Relaxed surfaces of CaNi6Ge4 (P-6m2)

Miller indices refer to the conventional cell with roughly a = 6.9 Å, c = 3.8 Å. A slab's termination, or an adsorbate's site, needn't be the most stable one. Unless it was free, the lattice is the bulk crystal's, which may come from another functional.

A (20-21) slab (4 Ca, 16 Ge and 24 Ni atoms), relaxed in r2SCAN with the first 22 atoms held:
44
Lattice="6.7733 0 0 3.3867 9.4966 0 0 0 23.3207" pbc="T T F"
Ge 3.387 1.729 9.817
Ni 6.773 8.842 9.829
Ni 3.387 6.142 10.243
Ni 2.103 3.655 10.387
Ni 4.67 3.655 10.387
Ca 6.773 5.873 10.585
Ni 1.316 0.991 10.757
Ni 5.457 0.991 10.757
Ge 4.829 8.035 10.856
Ge 8.717 8.035 10.856
Ge 6.773 3.018 11.198
Ni 3.387 2.282 12.135
Ge 3.387 4.666 12.123
Ni 3.387 9.079 12.549
Ni 4.67 6.592 12.694
Ni 8.877 6.592 12.694
Ca 6.773 8.81 12.892
Ni 5.457 3.927 13.063
Ni 8.089 3.927 13.063
Ge 1.443 1.475 13.162
Ge 5.331 1.475 13.162
Ge 6.773 5.955 13.504
Ge 6.773 8.369 7.465
Ni 6.773 6.124 7.83
Ca 6.773 2.973 8.048
Ni 3.387 3.22 8.133
Ni 2.121 0.719 8.168
Ni 4.652 0.719 8.168
Ge 2.059 5.173 8.396
Ge 4.714 5.173 8.396
Ni 4.769 7.606 8.569
Ni 8.777 7.606 8.569
Ge 6.773 0.044 8.682
Ni 3.387 5.226 14.5
Ge 3.387 7.621 14.518
Ni 6.773 2.551 14.734
Ni 4.729 9.46 14.93
Ni 8.818 9.46 14.93
Ni 5.475 6.883 15.187
Ni 8.072 6.883 15.187
Ca 3.387 2.244 15.381
Ge 5.438 4.484 15.461
Ge 8.109 4.484 15.461
Ge 6.773 8.729 15.847

A (20-21) slab (4 Ca, 16 Ge and 24 Ni atoms), relaxed in r2SCAN with the first 24 atoms held:
44
Lattice="6.7733 0 0 3.3867 9.4966 0 0 0 23.3207" pbc="T T F"
Ge 6.773 8.369 6.215
Ni 6.773 6.124 6.58
Ca 6.773 2.973 6.798
Ni 2.121 0.719 6.918
Ni 4.652 0.719 6.918
Ni 3.387 3.22 6.883
Ge 2.059 5.173 7.146
Ge 4.714 5.173 7.146
Ni 4.769 7.606 7.319
Ni 8.777 7.606 7.319
Ge 6.773 0.044 7.432
Ge 3.387 1.729 8.567
Ni 6.773 8.842 8.579
Ni 3.387 6.142 8.993
Ni 2.103 3.655 9.137
Ni 4.67 3.655 9.137
Ca 6.773 5.873 9.335
Ni 1.316 0.991 9.507
Ni 5.457 0.991 9.507
Ge 4.829 8.035 9.606
Ge 8.717 8.035 9.606
Ge 6.773 3.018 9.948
Ni 3.387 2.282 10.885
Ge 3.387 4.666 10.873
Ni 3.387 9.052 11.31
Ni 4.645 6.596 11.432
Ni 8.902 6.596 11.432
Ca 6.773 8.822 11.659
Ni 5.433 3.926 11.76
Ni 8.114 3.926 11.76
Ge 1.443 1.487 11.96
Ge 5.33 1.487 11.96
Ge 6.773 5.895 12.184
Ni 3.387 5.223 13.245
Ge 3.387 7.612 13.281
Ni 6.773 2.592 13.49
Ni 4.735 9.444 13.693
Ni 8.811 9.444 13.693
Ni 5.49 6.866 13.891
Ni 8.056 6.866 13.891
Ca 3.387 2.236 14.171
Ge 5.432 4.489 14.187
Ge 8.115 4.489 14.187
Ge 6.773 8.703 14.604

A (20-21) slab (4 Ca, 16 Ge and 24 Ni atoms), relaxed in r2SCAN with the first 23 atoms held:
44
Lattice="6.7733 0 0 3.3867 9.4966 0 0 0 23.3207" pbc="T T F"
Ge 6.773 8.729 6.224
Ge 5.438 4.484 6.609
Ge 8.109 4.484 6.609
Ca 3.387 2.244 6.69
Ni 5.475 6.883 6.884
Ni 8.072 6.883 6.884
Ni 4.729 9.46 7.14
Ni 8.818 9.46 7.14
Ni 6.773 2.551 7.336
Ni 3.387 5.226 7.57
Ge 3.387 7.621 7.553
Ge 6.773 5.955 8.567
Ge 1.443 1.475 8.908
Ge 5.331 1.475 8.908
Ni 5.457 3.927 9.007
Ni 8.089 3.927 9.007
Ca 6.773 8.81 9.179
Ni 4.67 6.592 9.377
Ni 8.877 6.592 9.377
Ni 3.387 9.079 9.521
Ni 3.387 2.282 9.935
Ge 3.387 4.666 9.948
Ge 6.773 3.018 10.873
Ge 4.789 8.055 11.185
Ge 8.758 8.055 11.185
Ni 1.294 0.988 11.326
Ni 5.479 0.988 11.326
Ca 6.773 5.867 11.536
Ni 2.09 3.719 11.704
Ni 4.684 3.719 11.704
Ni 3.387 6.134 11.805
Ni 6.773 8.848 12.149
Ge 3.387 1.748 12.182
Ge 6.773 0.054 13.408
Ni 4.768 7.617 13.475
Ni 8.778 7.617 13.475
Ge 2.065 5.186 13.697
Ge 4.708 5.186 13.697
Ni 2.131 0.744 13.849
Ni 4.642 0.744 13.849
Ni 3.387 3.204 13.91
Ca 6.773 2.982 14.024
Ni 6.773 6.14 14.26
Ge 6.773 8.393 14.541

A (20-21) slab with H added as an adsorbate (4 Ca, 16 Ge, 1 H and 24 Ni atoms), relaxed in r2SCAN with the first 23 atoms held:
45
Lattice="6.7733 0 0 3.3867 9.4966 0 0 0 23.3207" pbc="T T F"
Ge 6.773 8.729 6.224
Ge 5.438 4.484 6.609
Ge 8.109 4.484 6.609
Ca 3.387 2.244 6.69
Ni 5.475 6.883 6.884
Ni 8.072 6.883 6.884
Ni 4.729 9.46 7.14
Ni 8.818 9.46 7.14
Ni 6.773 2.551 7.336
Ni 3.387 5.226 7.57
Ge 3.387 7.621 7.553
Ge 6.773 5.955 8.567
Ge 1.443 1.475 8.908
Ge 5.331 1.475 8.908
Ni 5.457 3.927 9.007
Ni 8.089 3.927 9.007
Ca 6.773 8.81 9.179
Ni 4.67 6.592 9.377
Ni 8.877 6.592 9.377
Ni 3.387 9.079 9.521
Ni 3.387 2.282 9.935
Ge 3.387 4.666 9.948
Ge 6.773 3.018 10.873
Ge 4.787 8.057 11.177
Ge 8.742 8.059 11.185
Ni 1.309 0.987 11.319
Ni 5.496 0.992 11.325
Ca 6.757 5.861 11.533
Ni 2.087 3.723 11.683
Ni 4.673 3.705 11.738
Ni 3.391 6.142 11.8
Ge 3.4 1.741 12.173
Ni 6.753 8.86 12.158
Ge 0.056 0.055 13.389
Ni 4.777 7.611 13.474
Ni 8.798 7.628 13.473
Ge 2.057 5.207 13.665
Ge 4.689 5.156 13.714
Ni 4.694 0.696 13.81
Ni 2.178 0.799 13.938
Ni 3.299 3.173 13.943
Ca 6.814 2.978 14.038
Ni 6.762 6.12 14.255
Ge 6.791 8.366 14.521
H 2.282 2.181 14.808

A (20-21) slab with H added as an adsorbate (4 Ca, 16 Ge, 1 H and 24 Ni atoms), relaxed in r2SCAN with the first 23 atoms held:
45
Lattice="6.7733 0 0 3.3867 9.4966 0 0 0 23.3207" pbc="T T F"
Ge 6.773 8.729 6.224
Ge 5.438 4.484 6.609
Ge 8.109 4.484 6.609
Ca 3.387 2.244 6.69
Ni 5.475 6.883 6.884
Ni 8.072 6.883 6.884
Ni 4.729 9.46 7.14
Ni 8.818 9.46 7.14
Ni 6.773 2.551 7.336
Ni 3.387 5.226 7.57
Ge 3.387 7.621 7.553
Ge 6.773 5.955 8.567
Ge 1.443 1.475 8.908
Ge 5.331 1.475 8.908
Ni 5.457 3.927 9.007
Ni 8.089 3.927 9.007
Ca 6.773 8.81 9.179
Ni 4.67 6.592 9.377
Ni 8.877 6.592 9.377
Ni 3.387 9.079 9.521
Ni 3.387 2.282 9.935
Ge 3.387 4.666 9.948
Ge 6.773 3.018 10.873
Ge 4.795 8.057 11.186
Ge 8.752 8.057 11.186
Ni 1.286 0.986 11.345
Ni 5.487 0.986 11.345
Ca 6.773 5.862 11.537
Ni 2.094 3.711 11.706
Ni 4.68 3.711 11.706
Ni 3.387 6.141 11.802
Ge 3.387 1.727 12.144
Ni 6.773 8.855 12.152
Ge 6.773 0.072 13.437
Ni 4.754 7.618 13.484
Ni 8.793 7.618 13.484
Ge 2.076 5.167 13.689
Ge 4.698 5.167 13.689
Ni 2.158 0.766 13.914
Ni 4.616 0.766 13.914
Ni 3.387 3.141 13.919
Ca 6.773 2.993 14.039
Ni 6.773 6.083 14.258
Ge 6.773 8.321 14.49
H 3.387 1.727 14.802

A (20-21) slab with CO added as an adsorbate (1 C, 4 Ca, 16 Ge, 24 Ni and 1 O atoms), relaxed in r2SCAN with the first 23 atoms held:
46
Lattice="6.7733 0 0 3.3867 9.4966 0 0 0 23.3207" pbc="T T F"
Ge 6.773 8.729 6.224
Ge 5.438 4.484 6.609
Ge 8.109 4.484 6.609
Ca 3.387 2.244 6.69
Ni 5.475 6.883 6.884
Ni 8.072 6.883 6.884
Ni 4.729 9.46 7.14
Ni 8.818 9.46 7.14
Ni 6.773 2.551 7.336
Ni 3.387 5.226 7.57
Ge 3.387 7.621 7.553
Ge 6.773 5.955 8.567
Ge 1.443 1.475 8.908
Ge 5.331 1.475 8.908
Ni 5.457 3.927 9.007
Ni 8.089 3.927 9.007
Ca 6.773 8.81 9.179
Ni 4.67 6.592 9.377
Ni 8.877 6.592 9.377
Ni 3.387 9.079 9.521
Ni 3.387 2.282 9.935
Ge 3.387 4.666 9.948
Ge 6.773 3.018 10.873
Ge 8.741 8.047 11.185
Ge 4.789 8.058 11.177
Ni 1.337 0.992 11.314
Ni 5.53 0.983 11.328
Ca 6.743 5.857 11.535
Ni 2.091 3.705 11.689
Ni 4.669 3.705 11.741
Ni 3.388 6.138 11.805
Ge 3.438 1.725 12.153
Ni 6.756 8.857 12.16
Ge 0.101 0.078 13.358
Ni 4.782 7.613 13.476
Ni 8.822 7.63 13.477
Ge 2.018 5.198 13.644
Ge 4.662 5.174 13.713
Ni 4.727 0.656 13.787
Ni 2.227 0.862 13.989
Ni 3.258 3.177 13.964
Ca 6.649 2.99 14.179
Ni 6.745 6.116 14.256
Ge 6.805 8.355 14.522
C 2.213 2.306 15.186
O 1.503 2.558 16.117

A (20-21) slab (4 Ca, 16 Ge and 24 Ni atoms), relaxed in HSE06+D4 with the first 23 atoms held:
44
Lattice="6.7733 0 0 3.3867 9.4966 0 0 0 23.3207" pbc="T T F"
Ge 6.773 8.729 6.224
Ge 5.438 4.484 6.609
Ge 8.109 4.484 6.609
Ca 3.387 2.244 6.69
Ni 5.475 6.883 6.884
Ni 8.072 6.883 6.884
Ni 4.729 9.46 7.14
Ni 8.818 9.46 7.14
Ni 6.773 2.551 7.336
Ni 3.387 5.226 7.57
Ge 3.387 7.621 7.553
Ge 6.773 5.955 8.567
Ge 1.443 1.475 8.908
Ge 5.331 1.475 8.908
Ni 5.457 3.927 9.007
Ni 8.089 3.927 9.007
Ca 6.773 8.81 9.179
Ni 4.67 6.592 9.377
Ni 8.877 6.592 9.377
Ni 3.387 9.079 9.521
Ni 3.387 2.282 9.935
Ge 3.387 4.666 9.948
Ge 6.773 3.018 10.873
Ge 4.768 8.069 11.163
Ge 8.778 8.069 11.163
Ni 1.31 1.016 11.282
Ni 5.463 1.016 11.282
Ca 6.773 5.881 11.522
Ni 2.075 3.73 11.667
Ni 4.698 3.73 11.667
Ni 3.387 6.131 11.753
Ni 6.773 8.907 12.042
Ge 3.387 1.792 12.198
Ge 6.773 0.049 13.245
Ni 4.753 7.619 13.43
Ni 8.793 7.619 13.43
Ge 2.086 5.2 13.656
Ge 4.688 5.2 13.656
Ni 2.103 0.733 13.802
Ni 4.671 0.733 13.802
Ni 3.387 3.253 13.897
Ca 6.773 2.988 14.009
Ni 6.773 6.104 14.204
Ge 6.773 8.369 14.386

A (20-21) slab with H added as an adsorbate (4 Ca, 16 Ge, 1 H and 24 Ni atoms), relaxed in HSE06+D4 with the first 23 atoms held:
45
Lattice="6.7733 0 0 3.3867 9.4966 0 0 0 23.3207" pbc="T T F"
Ge 6.773 8.729 6.224
Ge 5.438 4.484 6.609
Ge 8.109 4.484 6.609
Ca 3.387 2.244 6.69
Ni 5.475 6.883 6.884
Ni 8.072 6.883 6.884
Ni 4.729 9.46 7.14
Ni 8.818 9.46 7.14
Ni 6.773 2.551 7.336
Ni 3.387 5.226 7.57
Ge 3.387 7.621 7.553
Ge 6.773 5.955 8.567
Ge 1.443 1.475 8.908
Ge 5.331 1.475 8.908
Ni 5.457 3.927 9.007
Ni 8.089 3.927 9.007
Ca 6.773 8.81 9.179
Ni 4.67 6.592 9.377
Ni 8.877 6.592 9.377
Ni 3.387 9.079 9.521
Ni 3.387 2.282 9.935
Ge 3.387 4.666 9.948
Ge 6.773 3.018 10.873
Ge 4.776 8.068 11.168
Ge 8.77 8.068 11.168
Ni 1.297 1.012 11.304
Ni 5.477 1.012 11.304
Ca 6.773 5.871 11.522
Ni 2.083 3.719 11.666
Ni 4.69 3.719 11.666
Ni 3.387 6.14 11.75
Ni 6.773 8.902 12.048
Ge 3.387 1.763 12.154
Ge 6.773 0.062 13.283
Ni 4.736 7.608 13.447
Ni 8.81 7.608 13.447
Ge 2.099 5.169 13.649
Ge 4.674 5.169 13.649
Ni 2.133 0.749 13.877
Ni 4.64 0.749 13.877
Ni 3.387 3.157 13.919
Ca 6.773 2.981 14.029
Ni 6.773 6.044 14.219
Ge 6.773 8.295 14.34
H 3.387 1.7 14.751

A (20-21) slab with CO added as an adsorbate (1 C, 4 Ca, 16 Ge, 24 Ni and 1 O atoms), relaxed in HSE06+D4 with the first 23 atoms held:
46
Lattice="6.7733 0 0 3.3867 9.4966 0 0 0 23.3207" pbc="T T F"
Ge 6.773 8.729 6.224
Ge 5.438 4.484 6.609
Ge 8.109 4.484 6.609
Ca 3.387 2.244 6.69
Ni 5.475 6.883 6.884
Ni 8.072 6.883 6.884
Ni 4.729 9.46 7.14
Ni 8.818 9.46 7.14
Ni 6.773 2.551 7.336
Ni 3.387 5.226 7.57
Ge 3.387 7.621 7.553
Ge 6.773 5.955 8.567
Ge 1.443 1.475 8.908
Ge 5.331 1.475 8.908
Ni 5.457 3.927 9.007
Ni 8.089 3.927 9.007
Ca 6.773 8.81 9.179
Ni 4.67 6.592 9.377
Ni 8.877 6.592 9.377
Ni 3.387 9.079 9.521
Ni 3.387 2.282 9.935
Ge 3.387 4.666 9.948
Ge 6.773 3.018 10.873
Ge 4.775 8.07 11.152
Ge 8.753 8.057 11.169
Ni 1.335 1.012 11.284
Ni 5.518 1.002 11.287
Ca 6.74 5.867 11.518
Ni 2.077 3.712 11.657
Ni 4.676 3.714 11.711
Ni 3.388 6.148 11.753
Ge 3.442 1.751 12.137
Ni 6.755 8.905 12.064
Ge 0.082 0.076 13.232
Ni 4.774 7.636 13.436
Ni 8.842 7.625 13.45
Ge 2.029 5.204 13.6
Ge 4.631 5.205 13.668
Ni 4.734 0.665 13.757
Ni 2.204 0.881 13.934
Ni 3.266 3.192 13.938
Ca 6.62 2.999 14.108
Ni 6.74 6.09 14.215
Ge 6.811 8.336 14.379
C 2.22 2.32 15.135
O 1.492 2.536 16.046

A (20-21) slab (5 Ca, 20 Ge and 30 Ni atoms), relaxed in r2SCAN with the first 16 atoms held:
55
Lattice="6.7733 0 0 3.3867 9.4966 0 0 0 25.6272" pbc="T T F"
Ge 4.829 8.035 10.856
Ge 8.717 8.035 10.856
Ge 6.773 3.018 11.198
Ni 3.387 2.282 12.135
Ge 3.387 4.666 12.123
Ni 3.387 9.079 12.549
Ni 4.67 6.592 12.694
Ni 8.877 6.592 12.694
Ca 6.773 8.81 12.892
Ni 5.457 3.927 13.063
Ni 8.089 3.927 13.063
Ge 1.443 1.475 13.162
Ge 5.331 1.475 13.162
Ge 6.773 5.955 13.504
Ni 3.387 5.218 14.442
Ge 3.387 7.602 14.43
Ge 6.773 8.38 7.51
Ni 6.773 6.124 7.796
Ca 6.773 2.969 8.038
Ni 2.13 0.732 8.214
Ni 4.644 0.732 8.214
Ni 3.387 3.19 8.153
Ge 2.064 5.171 8.371
Ge 4.709 5.171 8.371
Ni 4.768 7.603 8.573
Ni 8.779 7.603 8.573
Ge 6.773 0.04 8.67
Ge 3.387 1.74 9.884
Ni 6.773 8.849 9.898
Ni 3.387 6.134 10.262
Ni 2.093 3.707 10.363
Ni 4.68 3.707 10.363
Ca 6.773 5.846 10.523
Ni 1.289 0.986 10.74
Ni 5.484 0.986 10.74
Ni 6.773 2.51 14.871
Ni 1.259 0.032 14.987
Ni 5.514 0.032 14.987
Ca 3.387 2.261 15.203
Ni 5.432 6.871 15.311
Ni 8.115 6.871 15.311
Ge 5.325 4.427 15.523
Ge 8.222 4.427 15.523
Ge 6.773 8.833 15.742
Ge 6.773 1.051 16.834
Ni 3.387 8.158 16.791
Ni 6.773 5.538 17.041
Ni 1.352 2.878 17.243
Ni 5.421 2.878 17.243
Ni 2.1 0.297 17.453
Ni 4.673 0.297 17.453
Ca 3.387 5.166 17.741
Ge 5.428 7.422 17.741
Ge 8.119 7.422 17.741
Ge 3.387 2.136 18.15

A (10-11) slab (4 Ca, 16 Ge and 24 Ni atoms), relaxed in r2SCAN with the first 16 atoms held:
44
Lattice="6.7733 0 0 3.3867 6.9536 0 0 0 27.4846" pbc="T T F"
Ge 3.387 2.361 11.944
Ge 4.829 5.96 11.866
Ge 8.717 5.96 11.866
Ni 1.316 1.353 12.586
Ni 5.457 1.353 12.586
Ni 2.103 3.989 13.121
Ni 4.67 3.989 13.121
Ge 6.773 3.12 13.675
Ni 3.387 6.383 13.81
Ca 6.773 6.016 14.044
Ni 3.387 2.114 14.315
Ge 1.443 1.012 15.016
Ge 5.331 1.012 15.016
Ge 3.387 4.366 15.094
Ni 5.457 3.358 15.736
Ni 8.089 3.358 15.736
Ca 6.773 1.925 7.74
Ni 3.387 2.494 7.907
Ni 6.773 5.148 8.322
Ge 4.757 4.142 8.579
Ge 8.789 4.142 8.579
Ge 3.387 0.388 8.724
Ni 4.75 6.352 9.543
Ni 8.797 6.352 9.543
Ni 2.078 2.021 9.967
Ni 4.695 2.021 9.967
Ge 6.773 1.094 10.524
Ni 3.387 4.366 10.671
Ca 6.773 4.006 10.843
Ni 3.387 0.136 11.168
Ni 4.658 6.003 16.24
Ni 8.888 6.003 16.24
Ge 6.773 5.074 16.749
Ni 6.773 1.468 16.99
Ca 3.387 1.122 17.178
Ni 3.387 4.111 17.444
Ge 5.327 3.045 18.33
Ge 8.22 3.045 18.33
Ge 3.387 6.287 18.3
Ni 5.487 5.357 18.661
Ni 8.06 5.357 18.661
Ni 1.402 0.892 19.156
Ni 5.372 0.892 19.156
Ge 6.773 6.914 19.865

A (10-10) slab (2 Ca, 8 Ge and 12 Ni atoms), relaxed in r2SCAN with the first 8 atoms held:
22
Lattice="3.7342 0 0 0 6.7733 0 0 0 25.5375" pbc="T T F"
Ge 1.867 1.443 11.039
Ge 1.867 5.331 11.039
Ni 0 0 11.726
Ca 0 3.387 12.162
Ni 1.867 1.284 13.376
Ni 1.867 5.49 13.376
Ge 0 0 14.117
Ge 1.867 3.387 14.407
Ni 1.867 2.098 7.764
Ni 1.867 4.675 7.764
Ge 0 3.387 8.066
Ge 1.867 0 8.545
Ni 0 1.349 9.465
Ni 0 5.424 9.465
Ni 1.867 3.387 9.785
Ni 0 2.066 15.225
Ni 0 4.707 15.225
Ni 1.867 0 15.633
Ge 1.867 1.998 16.928
Ge 1.867 4.776 16.928
Ni 0 3.387 17.288
Ca 0 0 17.898

A (0001) slab (3 Ca, 12 Ge and 18 Ni atoms), relaxed in r2SCAN with the first 11 atoms held:
33
Lattice="6.7733 0 0 -3.3867 5.8659 0 0 0 24.3555" pbc="T T F"
Ca 0 0 11.244
Ni 3.387 0.436 11.244
Ni 2.071 2.715 11.244
Ni 4.703 2.715 11.244
Ge 0 3.911 11.244
Ge 1.944 1.122 13.111
Ge 4.829 1.122 13.111
Ni 0 2.429 13.111
Ge 3.387 3.621 13.111
Ni -1.284 4.652 13.111
Ni 1.284 4.652 13.111
Ca 0 0 7.298
Ge 0 3.911 7.408
Ni 3.387 0.457 7.75
Ni 2.089 2.704 7.75
Ni 4.684 2.704 7.75
Ge 1.9 1.097 9.405
Ge 4.873 1.097 9.405
Ni 0 2.435 9.351
Ge 3.387 3.671 9.405
Ni -1.278 4.648 9.351
Ni 1.278 4.648 9.351
Ge 0 3.911 14.933
Ni 3.387 0.453 14.976
Ni 2.086 2.706 14.976
Ni 4.688 2.706 14.976
Ca 0 0 15.073
Ni 0 2.4 16.665
Ni -1.308 4.666 16.665
Ni 1.308 4.666 16.665
Ge 2.021 1.167 16.96
Ge 4.753 1.167 16.96
Ge 3.387 3.533 16.96

A (30-31) slab (6 Ca, 24 Ge and 36 Ni atoms), relaxed in r2SCAN with the first 28 atoms held:
66
Lattice="6.7733 0 0 3.3867 12.6454 0 0 0 25.4132" pbc="T T F"
Ge 4.829 12.099 10.846
Ge 8.717 12.099 10.846
Ge 3.387 5.709 10.974
Ca 6.773 9.924 10.974
Ni 2.103 7.707 11.184
Ni 4.67 7.707 11.184
Ni 3.387 3.368 11.421
Ni 5.457 5.155 12.033
Ni 8.089 5.155 12.033
Ge 6.773 7.229 12.097
Ni 6.773 0.789 12.321
Ge 1.443 2.762 12.578
Ge 5.331 2.762 12.578
Ca 3.387 0.587 12.707
Ge 3.387 9.017 12.707
Ni 4.67 11.015 12.916
Ni 8.877 11.015 12.916
Ni 3.387 6.676 13.153
Ni 5.457 8.463 13.766
Ni 8.089 8.463 13.766
Ge 6.773 10.537 13.829
Ni 6.773 4.097 14.053
Ge 5.331 6.07 14.311
Ge 8.216 6.07 14.311
Ca 3.387 3.895 14.439
Ge 3.387 12.325 14.439
Ni 1.284 1.678 14.648
Ni 5.49 1.678 14.648
Ge 6.773 11.742 7.529
Ni 2.111 0.974 7.944
Ni 4.663 0.974 7.944
Ni 6.773 9.605 8.236
Ge 6.773 0.56 8.588
Ni 4.754 11.216 8.705
Ni 8.792 11.216 8.705
Ca 6.773 6.591 9.002
Ni 3.387 6.833 9.031
Ge 4.711 8.802 8.977
Ge 8.836 8.802 8.977
Ge 3.387 2.549 9.063
Ni 2.112 4.428 9.546
Ni 4.661 4.428 9.546
Ni 3.387 0.143 9.795
Ge 6.773 3.883 10.234
Ni 1.351 1.859 10.298
Ni 5.422 1.859 10.298
Ni 3.387 10.108 10.631
Ni 3.387 9.924 14.938
Ni 5.434 11.786 15.393
Ni 8.113 11.786 15.393
Ge 3.387 1.145 15.514
Ni 6.773 7.338 15.697
Ge 5.418 9.347 16.104
Ge 8.128 9.347 16.104
Ge 6.773 3.065 16.24
Ni 1.331 4.945 16.337
Ni 5.443 4.945 16.337
Ca 3.387 7.166 16.281
Ni 6.773 0.736 16.657
Ni 2.104 2.47 16.996
Ni 4.67 2.47 16.996
Ni 6.773 10.958 17.245
Ge 3.387 4.388 17.361
Ge 2.042 0.219 17.731
Ge 4.732 0.219 17.731
Ca 3.387 10.747 17.795
